Relaxed surfaces of HfPtSi (Pnma)

Miller indices refer to the conventional cell with roughly a = 6.5 Å, b = 3.9 Å, c = 7.5 Å. A slab's termination, or an adsorbate's site, needn't be the most stable one. Unless it was free, the lattice is the bulk crystal's, which may come from another functional.

A (210) slab (16 Hf, 16 Pt and 16 Si atoms), relaxed in RPBE:
48
Lattice="7.6172 0 0 0 10.2897 0 0 0 23.9844" pbc="T T F"
Si 2.862 2.521 7.456
Si 0.946 7.666 7.456
Hf 1.42 5.003 7.811
Hf 2.389 10.147 7.811
Pt 0.524 2.091 8.204
Pt 3.284 7.236 8.204
Pt 4.238 4.394 8.388
Pt 7.188 9.539 8.388
Si 6.634 3.998 8.512
Si 4.792 9.143 8.512
Hf 5.194 1.57 8.68
Hf 6.232 6.715 8.68
Si 0.905 0.412 10.085
Si 2.903 5.557 10.085
Hf 2.433 2.804 10.259
Hf 1.375 7.949 10.259
Pt 0.475 4.979 10.538
Pt 3.333 10.124 10.538
Pt 7.098 2.266 10.932
Pt 4.327 7.411 10.932
Hf 5.21 4.483 11.188
Hf 6.216 9.628 11.188
Si 4.716 1.739 11.385
Si 6.71 6.884 11.385
Si 0.907 3.406 12.599
Si 2.902 8.551 12.599
Hf 1.401 0.661 12.796
Hf 2.407 5.806 12.796
Pt 3.29 2.879 13.052
Pt 0.519 8.024 13.052
Pt 4.284 0.166 13.446
Pt 7.142 5.311 13.446
Hf 6.242 2.34 13.725
Hf 5.184 7.485 13.725
Si 4.714 4.732 13.899
Si 6.712 9.877 13.899
Hf 1.385 3.575 15.304
Hf 2.424 8.72 15.304
Si 2.825 1.147 15.472
Si 0.983 6.291 15.472
Pt 0.429 0.751 15.596
Pt 3.38 5.895 15.596
Pt 4.333 3.054 15.78
Pt 7.093 8.199 15.78
Hf 5.228 0.142 16.173
Hf 6.197 5.287 16.173
Si 6.671 2.624 16.528
Si 4.755 7.769 16.528

A (210) slab with C added as an adsorbate (1 C, 16 Hf, 16 Pt and 16 Si atoms), relaxed in RPBE with the first 24 atoms held:
49
Lattice="7.6172 0 0 0 10.2897 0 0 0 23.9844" pbc="T T F"
Si 2.862 2.521 6.206
Si 0.946 7.666 6.206
Hf 1.42 5.003 6.561
Hf 2.389 10.147 6.561
Pt 0.524 2.091 6.954
Pt 3.284 7.236 6.954
Pt 4.238 4.394 7.138
Pt 7.188 9.539 7.138
Si 6.634 3.998 7.262
Si 4.792 9.143 7.262
Hf 5.194 1.57 7.43
Hf 6.232 6.715 7.43
Si 0.905 0.412 8.835
Si 2.903 5.557 8.835
Hf 2.433 2.804 9.009
Hf 1.375 7.949 9.009
Pt 0.475 4.979 9.288
Pt 3.333 10.124 9.288
Pt 7.098 2.266 9.682
Pt 4.327 7.411 9.682
Hf 5.21 4.483 9.938
Hf 6.216 9.628 9.938
Si 4.716 1.739 10.135
Si 6.71 6.884 10.135
Si 0.91 3.408 11.349
Si 2.897 8.537 11.382
Hf 1.376 0.639 11.512
Hf 2.411 5.808 11.535
Pt 3.288 2.856 11.813
Pt 0.522 8.026 11.795
Pt 4.279 0.124 12.214
Pt 7.146 5.317 12.181
Hf 6.246 2.341 12.485
Hf 5.195 7.474 12.461
Si 4.727 4.726 12.634
Si 6.706 9.881 12.691
Si 2.844 1.325 13.951
Hf 1.372 3.665 14.07
Si 1.003 6.363 14.187
Hf 2.386 8.828 14.21
Pt 0.481 0.828 14.325
Pt 3.402 5.897 14.329
Pt 7.02 8.218 14.539
Pt 4.369 3.112 14.574
Hf 6.234 5.303 14.904
Hf 5.215 0.214 15.017
Si 6.715 2.678 15.298
Si 4.77 7.683 15.356
C 3.767 9.166 15.776

A (210) slab with C added as an adsorbate (1 C, 16 Hf, 16 Pt and 16 Si atoms), relaxed in RPBE with the first 24 atoms held:
49
Lattice="7.6172 0 0 0 10.2897 0 0 0 23.9844" pbc="T T F"
Si 2.862 2.521 6.206
Si 0.946 7.666 6.206
Hf 1.42 5.003 6.561
Hf 2.389 10.147 6.561
Pt 0.524 2.091 6.954
Pt 3.284 7.236 6.954
Pt 4.238 4.394 7.138
Pt 7.188 9.539 7.138
Si 6.634 3.998 7.262
Si 4.792 9.143 7.262
Hf 5.194 1.57 7.43
Hf 6.232 6.715 7.43
Si 0.905 0.412 8.835
Si 2.903 5.557 8.835
Hf 2.433 2.804 9.009
Hf 1.375 7.949 9.009
Pt 0.475 4.979 9.288
Pt 3.333 10.124 9.288
Pt 7.098 2.266 9.682
Pt 4.327 7.411 9.682
Hf 5.21 4.483 9.938
Hf 6.216 9.628 9.938
Si 4.716 1.739 10.135
Si 6.71 6.884 10.135
Si 0.918 3.421 11.338
Si 2.915 8.58 11.347
Hf 2.399 5.826 11.541
Hf 1.418 0.687 11.572
Pt 3.308 2.89 11.792
Pt 0.484 8.04 11.771
Pt 7.157 5.31 12.221
Pt 4.265 0.192 12.256
Hf 6.261 2.345 12.472
Hf 5.175 7.461 12.452
Si 4.705 4.719 12.67
Si 6.706 9.893 12.684
Hf 1.507 3.517 14.018
Hf 2.264 8.632 13.995
Pt 0.603 0.807 14.319
Si 0.981 6.203 14.322
Pt 3.416 5.925 14.382
Pt 4.358 2.943 14.546
Pt 6.989 8.13 14.54
Si 2.967 0.925 14.597
Hf 6.162 5.27 14.93
Hf 5.543 0.249 15.065
Si 6.792 2.695 15.3
Si 4.638 7.861 15.298
C 3.676 9.519 15.403

A (210) slab with O added as an adsorbate (16 Hf, 1 O, 16 Pt and 16 Si atoms), relaxed in RPBE with the first 24 atoms held:
49
Lattice="7.6172 0 0 0 10.2897 0 0 0 23.9844" pbc="T T F"
Si 2.862 2.521 6.206
Si 0.946 7.666 6.206
Hf 1.42 5.003 6.561
Hf 2.389 10.147 6.561
Pt 0.524 2.091 6.954
Pt 3.284 7.236 6.954
Pt 4.238 4.394 7.138
Pt 7.188 9.539 7.138
Si 6.634 3.998 7.262
Si 4.792 9.143 7.262
Hf 5.194 1.57 7.43
Hf 6.232 6.715 7.43
Si 0.905 0.412 8.835
Si 2.903 5.557 8.835
Hf 2.433 2.804 9.009
Hf 1.375 7.949 9.009
Pt 0.475 4.979 9.288
Pt 3.333 10.124 9.288
Pt 7.098 2.266 9.682
Pt 4.327 7.411 9.682
Hf 5.21 4.483 9.938
Hf 6.216 9.628 9.938
Si 4.716 1.739 10.135
Si 6.71 6.884 10.135
Si 0.914 3.406 11.349
Si 2.881 8.535 11.376
Hf 1.386 0.651 11.515
Hf 2.41 5.809 11.543
Pt 3.294 2.86 11.818
Pt 0.509 8.019 11.824
Pt 4.302 0.112 12.214
Pt 7.147 5.308 12.186
Hf 5.181 7.47 12.449
Hf 6.251 2.343 12.472
Si 4.724 4.733 12.641
Si 6.718 9.884 12.664
Si 2.803 1.278 14.033
Hf 1.371 3.652 14.06
Si 0.995 6.376 14.224
Hf 2.408 8.837 14.162
Pt 3.39 5.912 14.35
Pt 0.425 0.781 14.359
Pt 4.355 3.103 14.552
Pt 7.024 8.253 14.551
Hf 5.173 0.246 14.934
Hf 6.241 5.26 14.92
Si 6.69 2.643 15.307
Si 4.847 7.585 15.316
O 3.91 9.005 15.75

A (210) slab with O added as an adsorbate (16 Hf, 1 O, 16 Pt and 16 Si atoms), relaxed in RPBE with the first 24 atoms held:
49
Lattice="7.6172 0 0 0 10.2897 0 0 0 23.9844" pbc="T T F"
Si 2.862 2.521 6.206
Si 0.946 7.666 6.206
Hf 1.42 5.003 6.561
Hf 2.389 10.147 6.561
Pt 0.524 2.091 6.954
Pt 3.284 7.236 6.954
Pt 4.238 4.394 7.138
Pt 7.188 9.539 7.138
Si 6.634 3.998 7.262
Si 4.792 9.143 7.262
Hf 5.194 1.57 7.43
Hf 6.232 6.715 7.43
Si 0.905 0.412 8.835
Si 2.903 5.557 8.835
Hf 2.433 2.804 9.009
Hf 1.375 7.949 9.009
Pt 0.475 4.979 9.288
Pt 3.333 10.124 9.288
Pt 7.098 2.266 9.682
Pt 4.327 7.411 9.682
Hf 5.21 4.483 9.938
Hf 6.216 9.628 9.938
Si 4.716 1.739 10.135
Si 6.71 6.884 10.135
Si 0.903 3.404 11.348
Si 2.926 8.561 11.347
Hf 1.405 0.669 11.55
Hf 2.414 5.801 11.541
Pt 3.287 2.887 11.792
Pt 0.534 8.027 11.783
Pt 4.289 0.16 12.234
Pt 7.166 5.311 12.183
Hf 6.24 2.344 12.475
Hf 5.21 7.46 12.516
Si 6.708 9.895 12.641
Si 4.767 4.735 12.668
Hf 2.385 8.729 14.042
Hf 1.351 3.579 14.054
Si 2.819 1.158 14.247
Pt 3.264 5.931 14.213
Si 0.871 6.305 14.207
Pt 0.434 0.768 14.349
Pt 4.315 3.077 14.503
Pt 7.082 8.289 14.492
Hf 5.239 0.208 14.956
Hf 6.093 5.349 15.092
Si 6.646 2.616 15.29
Si 4.82 7.803 15.405
O 5.2 6.502 16.465
